Relaxed structures: P4/nmm NdOBr(001) on Pm-3m BaSnO3(100)

5 cells of NdOBr(001) on 5 of BaSnO3(100), with [1-20] along [012]; the film is strained by +1.9% and +1.9% in the plane and −3.1% along its normal. The learned potential PET-MAD placed the film on the substrate, for up to three pairs of terminations. DFT then relaxed up to 6 Å on each side of the interface, with the rest of the substrate held and the rest of the film rigid, and the same atoms of each slab alone.

The interface (25 Ba, 30 Br, 30 Nd, 105 O and 25 Sn atoms), relaxed in r2SCAN+rVV10:
215
Lattice="4.1233 8.2465 0 -8.2465 4.1233 0 0 0 56" pbc="T T F"
Sn -2.063 2.06 7.031
O -0.001 2.059 7.012
O -6.182 4.122 7.012
O -2.059 4.122 7.012
Sn -6.187 6.184 7.031
O -4.124 6.182 7.012
Sn -2.063 6.184 7.031
O -0.001 6.182 7.012
Sn 2.06 6.184 7.031
O -6.182 8.245 7.012
O -2.059 8.245 7.012
O 2.064 8.245 7.012
O -4.124 10.306 7.012
Sn -2.063 10.307 7.031
O -0.001 10.306 7.012
Ba -4.125 4.12 9.004
Ba -0.002 4.12 9.004
Ba -4.125 8.243 9.004
Ba -0.002 8.243 9.004
Ba 4.122 8.243 9.004
O -2.062 2.061 9.057
O -6.185 6.184 9.057
O -2.062 6.184 9.057
O 2.062 6.184 9.057
O -2.062 10.307 9.057
O -4.123 2.061 11.113
Sn -2.061 2.06 11.119
O 0.001 2.061 11.113
O -6.183 4.122 11.114
O -2.059 4.122 11.114
Sn -6.184 6.183 11.119
O -4.123 6.184 11.113
Sn -2.061 6.183 11.119
O 0.001 6.184 11.113
Sn 2.062 6.183 11.119
O -6.183 8.245 11.114
O -2.059 8.245 11.114
O 2.064 8.245 11.114
O -4.122 10.308 11.113
Sn -2.061 10.306 11.119
Ba 0 0 13.174
O -2.062 2.062 13.174
Ba -4.123 4.123 13.174
Ba 0 4.123 13.174
O -6.185 6.185 13.174
O -2.062 6.185 13.174
O 2.062 6.185 13.174
Ba -4.123 8.246 13.174
Ba 0 8.246 13.174
O -2.062 10.308 13.174
O -4.123 2.062 15.235
Sn -2.062 2.062 15.235
O 0 2.062 15.235
O -6.185 4.123 15.235
O -2.062 4.123 15.235
O 2.062 4.123 15.235
Sn -6.185 6.185 15.235
O -4.123 6.185 15.235
Sn -2.062 6.185 15.235
O 0 6.185 15.235
Sn 2.062 6.185 15.235
O -2.062 8.247 15.235
O 2.062 8.246 15.235
O -4.123 10.308 15.235
Sn -2.062 10.308 15.235
Ba 0 0 17.297
O -2.062 2.062 17.297
Ba -4.123 4.123 17.297
Ba 0 4.123 17.297
O -6.185 6.185 17.297
O -2.062 6.185 17.297
O 2.062 6.185 17.297
Ba -4.123 8.246 17.297
Ba 0 8.246 17.297
O -2.062 10.308 17.297
O -4.123 2.062 19.358
Sn -2.062 2.062 19.358
O 0 2.062 19.358
O -6.185 4.123 19.358
O -2.062 4.123 19.358
O 2.062 4.123 19.358
Sn -6.185 6.185 19.358
O -4.123 6.185 19.358
Sn -2.062 6.185 19.358
O 0 6.185 19.358
Sn 2.062 6.185 19.358
O -2.062 8.247 19.358
O 2.062 8.246 19.358
O -4.123 10.308 19.358
Sn -2.062 10.308 19.358
Ba 0.001 0.001 21.396
O -2.056 2.067 21.418
Ba -4.125 4.124 21.397
Ba 0.001 4.123 21.397
O -6.184 6.185 21.425
O -2.069 6.18 21.418
O 2.067 6.178 21.417
Ba -4.123 8.246 21.397
Ba 0 8.247 21.392
O -2.067 10.314 21.419
O 0.004 6.178 23.447
O 2.068 8.251 23.446
O -4.128 2.069 23.45
Sn -2.065 2.064 23.493
O 0.001 2.07 23.482
O -6.192 4.125 23.485
O -2.063 4.123 23.47
Sn -6.185 6.186 23.506
O -4.124 6.178 23.486
Sn -2.058 6.182 23.494
Sn 2.064 6.188 23.492
O -6.176 8.246 23.483
O -2.069 8.242 23.452
O -4.123 10.309 23.47
Sn -2.064 10.305 23.495
Ba -8.244 4.125 25.402
Ba -4.126 4.126 25.405
Ba 0.002 4.122 25.403
Ba -4.127 8.244 25.406
Ba 0.001 8.246 25.363
O -2.082 2.059 25.529
O -2.039 6.183 25.531
O 2.06 6.208 25.528
O -2.063 10.289 25.532
O -6.186 6.188 25.557
Br -0.853 2.594 28.723
Br -6.671 3.413 28.721
Br 2.448 5.011 28.721
Br -3.377 5.844 28.718
Br -0.05 8.341 28.78
Nd -3.762 2.988 30.311
Nd -0.465 5.445 30.307
Nd -6.236 6.28 30.28
Nd 2.842 7.927 30.309
Nd -2.947 8.753 30.309
O 0.361 0.92 31.448
O -2.523 1.333 31.445
O 0.775 3.805 31.449
O -5.002 4.629 31.448
O 1.187 6.688 31.444
O -1.704 7.101 31.443
O -4.587 7.513 31.45
O -1.291 9.992 31.445
O -2.113 4.217 31.45
O -4.175 10.402 31.45
Nd -0.871 2.566 32.59
Nd -6.648 3.397 32.591
Nd 2.42 5.037 32.59
Nd -3.355 5.868 32.591
Nd -0.052 8.339 32.584
Br -3.763 2.98 34.069
Br -0.464 5.454 34.069
Br -6.237 6.279 34.069
Br 2.834 7.928 34.069
Br -2.938 8.752 34.069
Br -0.877 2.568 36.091
Br -6.649 3.393 36.091
Br 2.422 5.042 36.091
Br -3.351 5.867 36.091
Br -0.052 8.34 36.091
Nd -3.763 2.981 37.571
Nd -0.464 5.455 37.571
Nd -6.237 6.279 37.571
Nd 2.834 7.929 37.571
Nd -2.938 8.753 37.571
O 0.358 0.919 38.712
O -2.526 1.331 38.714
O 0.772 3.805 38.714
O -2.116 4.218 38.712
O -5 4.629 38.714
O 1.183 6.692 38.712
O -1.702 7.103 38.714
O -4.59 7.517 38.712
O -1.291 9.991 38.712
O -4.176 10.402 38.714
Nd -0.876 2.57 39.855
Nd -6.649 3.395 39.855
Nd 2.422 5.044 39.855
Nd -3.35 5.869 39.855
Nd -0.052 8.343 39.855
Br -3.763 2.98 41.335
Br -0.464 5.454 41.335
Br -6.237 6.279 41.335
Br 2.834 7.928 41.335
Br -2.938 8.752 41.335
Br -0.877 2.568 43.358
Br -6.649 3.393 43.358
Br 2.422 5.042 43.358
Br -3.351 5.867 43.358
Br -0.052 8.34 43.358
Nd -3.764 2.983 44.857
Nd -0.465 5.457 44.857
Nd -6.238 6.282 44.857
Nd 2.833 7.931 44.857
Nd -2.939 8.755 44.857
O 0.363 0.92 46.066
O -2.522 1.331 46.067
O 0.777 3.804 46.067
O -2.111 4.219 46.066
O -4.996 4.629 46.067
O 1.188 6.693 46.066
O -1.697 7.103 46.067
O -4.585 7.517 46.066
O -1.286 9.991 46.066
O -4.171 10.402 46.067
Nd -0.875 2.568 47.269
Nd -6.647 3.393 47.269
Nd 2.424 5.042 47.269
Nd -3.349 5.867 47.269
Nd -0.05 8.34 47.269
Br -3.762 2.978 48.869
Br -0.464 5.452 48.869
Br -6.236 6.277 48.869
Br 2.835 7.926 48.869
Br -2.938 8.751 48.869

The strained slab of P4/nmm NdOBr(001) alone (30 Br, 30 Nd and 30 O atoms), relaxed in r2SCAN+rVV10:
90
Lattice="4.1233 8.2465 0 -8.2465 4.1233 0 0 0 33.6" pbc="T T F"
Br -0.877 2.566 6.793
Br -6.65 3.391 6.793
Br 2.421 5.04 6.793
Br -3.351 5.865 6.793
Br -0.053 8.338 6.793
Nd -3.763 2.98 8.383
Nd -0.465 5.454 8.383
Nd -6.237 6.278 8.383
Nd 2.834 7.928 8.383
Nd -2.939 8.752 8.383
O 0.36 0.918 9.523
O -2.526 1.33 9.523
O 0.772 3.804 9.523
O -2.114 4.216 9.523
O -5 4.629 9.523
O 1.185 6.69 9.523
O -1.702 7.103 9.523
O -4.588 7.515 9.523
O -1.289 9.989 9.523
O -4.176 10.401 9.523
Nd -0.877 2.567 10.671
Nd -6.65 3.392 10.671
Nd 2.422 5.041 10.671
Nd -3.351 5.866 10.671
Nd -0.052 8.34 10.671
Br -3.764 2.979 12.155
Br -0.465 5.453 12.155
Br -6.238 6.277 12.155
Br 2.834 7.926 12.155
Br -2.939 8.751 12.155
Br -0.877 2.567 14.178
Br -6.65 3.391 14.178
Br 2.421 5.04 14.178
Br -3.351 5.865 14.178
Br -0.053 8.339 14.178
Nd -3.764 2.979 15.658
Nd -0.465 5.453 15.658
Nd -6.238 6.278 15.658
Nd 2.833 7.927 15.658
Nd -2.939 8.752 15.658
O 0.358 0.918 16.799
O -2.527 1.329 16.801
O 0.772 3.804 16.801
O -2.116 4.217 16.799
O -5.001 4.628 16.801
O 1.182 6.691 16.799
O -1.702 7.102 16.801
O -4.59 7.515 16.799
O -1.292 9.989 16.799
O -4.176 10.401 16.801
Nd -0.877 2.569 17.942
Nd -6.65 3.394 17.942
Nd 2.422 5.043 17.942
Nd -3.351 5.867 17.942
Nd -0.052 8.342 17.942
Br -3.764 2.979 19.422
Br -0.465 5.453 19.422
Br -6.238 6.277 19.422
Br 2.834 7.926 19.422
Br -2.939 8.751 19.422
Br -0.877 2.567 21.445
Br -6.65 3.391 21.445
Br 2.421 5.04 21.445
Br -3.351 5.865 21.445
Br -0.053 8.339 21.445
Nd -3.765 2.982 22.944
Nd -0.466 5.456 22.944
Nd -6.239 6.28 22.944
Nd 2.833 7.93 22.944
Nd -2.94 8.754 22.944
O 0.362 0.919 24.153
O -2.522 1.329 24.154
O 0.776 3.803 24.154
O -2.112 4.218 24.153
O -4.996 4.628 24.154
O 1.187 6.692 24.153
O -1.698 7.102 24.154
O -4.585 7.516 24.153
O -1.287 9.99 24.153
O -4.172 10.4 24.154
Nd -0.876 2.567 25.356
Nd -6.648 3.391 25.356
Nd 2.423 5.04 25.356
Nd -3.35 5.865 25.356
Nd -0.051 8.339 25.356
Br -3.763 2.977 26.956
Br -0.464 5.451 26.956
Br -6.237 6.276 26.956
Br 2.834 7.925 26.956
Br -2.938 8.75 26.956

The interface (25 Ba, 30 Br, 30 Nd, 105 O and 25 Sn atoms), relaxed in r2SCAN+rVV10:
215
Lattice="4.1233 8.2465 0 -8.2465 4.1233 0 0 0 56" pbc="T T F"
O -2.065 2.06 7.141
O -6.188 6.183 7.141
O -2.065 6.183 7.141
O 2.059 6.183 7.141
O -2.065 10.307 7.141
Ba -8.245 4.122 7.265
Ba -4.122 4.122 7.265
Ba 0.001 4.122 7.265
Ba -4.122 8.245 7.265
Ba 0.001 8.245 7.265
Sn -2.063 2.059 9.18
O 0 2.06 9.201
O -6.184 4.122 9.202
O -2.061 4.122 9.202
Sn -6.186 6.183 9.18
O -4.123 6.183 9.201
Sn -2.063 6.183 9.18
O 0 6.183 9.201
Sn 2.061 6.183 9.18
O -6.184 8.245 9.202
O -2.061 8.245 9.202
O 2.062 8.245 9.202
O -4.123 10.307 9.201
Sn -2.063 10.306 9.18
O 0 10.307 9.201
O -2.063 2.062 11.251
Ba -4.126 4.12 11.28
Ba -0.003 4.12 11.28
O -6.186 6.185 11.251
O -2.063 6.185 11.251
O 2.061 6.185 11.251
Ba -4.126 8.244 11.28
Ba -0.002 8.244 11.28
Ba 4.121 8.244 11.28
O -2.063 10.309 11.251
O -4.123 2.062 13.314
Sn -2.062 2.062 13.314
O 0 2.062 13.314
O -6.185 4.123 13.314
O -2.062 4.123 13.314
O 2.062 4.123 13.314
Sn -6.185 6.185 13.314
O -4.123 6.185 13.314
Sn -2.062 6.185 13.314
O 0 6.185 13.314
Sn 2.062 6.185 13.314
O -2.062 8.247 13.314
O 2.062 8.246 13.314
O -4.123 10.308 13.314
Sn -2.062 10.308 13.314
Ba 0 0 15.376
O -2.062 2.062 15.376
Ba -4.123 4.123 15.376
Ba 0 4.123 15.376
O -6.185 6.185 15.376
O -2.062 6.185 15.376
O 2.062 6.185 15.376
Ba -4.123 8.246 15.376
Ba 0 8.246 15.376
O -2.062 10.308 15.376
O -4.123 2.062 17.437
Sn -2.062 2.062 17.437
O 0 2.062 17.437
O -6.185 4.123 17.437
O -2.062 4.123 17.437
O 2.062 4.123 17.437
Sn -6.185 6.185 17.437
O -4.123 6.185 17.437
Sn -2.062 6.185 17.437
O 0 6.185 17.437
Sn 2.062 6.185 17.437
O -2.062 8.247 17.437
O 2.062 8.246 17.437
O -4.123 10.308 17.437
Sn -2.062 10.308 17.437
Ba 0 0 19.499
O -2.062 2.062 19.499
Ba -4.123 4.123 19.499
Ba 0 4.123 19.499
O -6.185 6.185 19.499
O -2.062 6.185 19.499
O 2.062 6.185 19.499
Ba -4.123 8.246 19.499
Ba 0 8.246 19.499
O -2.062 10.308 19.499
O -2.063 4.118 21.549
Sn -2.064 6.182 21.541
Sn 2.064 6.187 21.547
O -4.122 10.309 21.547
O -4.126 2.066 21.569
Sn -2.061 2.061 21.552
O 0.003 2.058 21.564
O -6.188 4.125 21.56
O 2.06 4.119 21.571
Sn -6.186 6.182 21.56
O -4.131 6.185 21.553
O 0.002 6.183 21.559
O 2.064 8.249 21.551
O -2.062 8.25 21.562
Sn -2.065 10.311 21.555
O -2.043 2.049 23.617
Ba 0.006 4.11 23.648
O -2.098 6.165 23.573
O 2.105 6.199 23.597
Ba 0 8.256 23.636
O -2.084 10.351 23.626
Ba -8.241 4.127 23.675
Ba -4.135 4.121 23.663
O -6.194 6.158 23.651
Ba -4.13 8.245 23.655
O -0.004 6.192 25.51
Sn -2.067 2.065 25.635
O -2.047 4.128 25.6
Sn -2.057 6.181 25.57
Sn 2.054 6.189 25.606
O -2.054 8.233 25.555
O -0.004 10.294 25.647
O -0.008 2.071 25.737
O 2.053 4.134 25.651
Sn -6.181 6.185 25.688
O -4.107 6.187 25.66
O 2.027 8.246 25.657
O -4.134 10.297 25.693
Sn -2.068 10.298 25.652
O -6.178 4.115 25.775
Br -5.67 6.579 28.639
Br -3.062 3.299 28.683
Br 0.2 5.818 28.698
Br 3.483 8.269 28.703
Br -2.269 9.227 28.652
Nd -0.237 2.913 30.223
Nd -6.018 3.746 30.221
Nd -2.693 6.206 30.23
Nd 0.613 8.706 30.218
Nd -5.18 9.551 30.224
O -4.351 4.991 31.348
O -1.058 7.463 31.349
O -3.939 7.871 31.323
O -1.878 1.688 31.386
O 1.426 4.16 31.356
O -1.468 4.575 31.371
O -7.235 5.401 31.377
O 1.833 7.051 31.381
O -0.642 10.347 31.369
O -3.529 10.757 31.381
Nd -3.123 3.335 32.512
Nd 0.186 5.81 32.503
Nd -5.587 6.642 32.504
Nd 3.484 8.289 32.522
Nd -2.288 9.106 32.503
Br -0.229 2.925 33.981
Br -6.002 3.749 33.981
Br -2.703 6.223 33.981
Br 0.595 8.697 33.981
Br -5.177 9.522 33.981
Br -3.116 3.337 36.004
Br 0.183 5.811 36.004
Br -5.59 6.636 36.004
Br 3.482 8.285 36.004
Br -2.291 9.11 36.004
Nd -0.23 2.925 37.483
Nd -6.002 3.75 37.483
Nd -2.704 6.224 37.483
Nd 0.595 8.698 37.483
Nd -5.178 9.523 37.483
O -1.881 1.689 38.624
O 1.418 4.163 38.624
O -1.467 4.574 38.626
O -4.355 4.988 38.624
O -7.239 5.399 38.626
O 1.832 7.048 38.626
O -1.056 7.462 38.624
O -3.941 7.873 38.626
O -0.642 10.347 38.626
O -3.53 10.76 38.624
Nd -3.115 3.34 39.767
Nd 0.183 5.814 39.767
Nd -5.589 6.638 39.767
Nd 3.482 8.288 39.767
Nd -2.291 9.112 39.767
Br -0.229 2.925 41.247
Br -6.002 3.749 41.247
Br -2.703 6.223 41.247
Br 0.595 8.697 41.247
Br -5.177 9.522 41.247
Br -3.116 3.337 43.27
Br 0.183 5.811 43.27
Br -5.59 6.636 43.27
Br 3.482 8.285 43.27
Br -2.291 9.11 43.27
Nd -0.23 2.928 44.769
Nd -6.003 3.752 44.769
Nd -2.704 6.226 44.769
Nd 0.594 8.7 44.769
Nd -5.178 9.525 44.769
O -1.876 1.69 45.978
O 1.423 4.164 45.978
O -1.462 4.574 45.979
O -4.35 4.988 45.978
O -7.235 5.399 45.979
O 1.837 7.048 45.979
O -1.051 7.462 45.978
O -3.936 7.873 45.979
O -0.637 10.347 45.979
O -3.525 10.761 45.978
Nd -3.114 3.337 47.181
Nd 0.185 5.811 47.181
Nd -5.588 6.636 47.181
Nd 3.483 8.285 47.181
Nd -2.289 9.11 47.181
Br -0.229 2.923 48.782
Br -6.001 3.748 48.782
Br -2.703 6.222 48.782
Br 0.596 8.696 48.782
Br -5.177 9.521 48.782
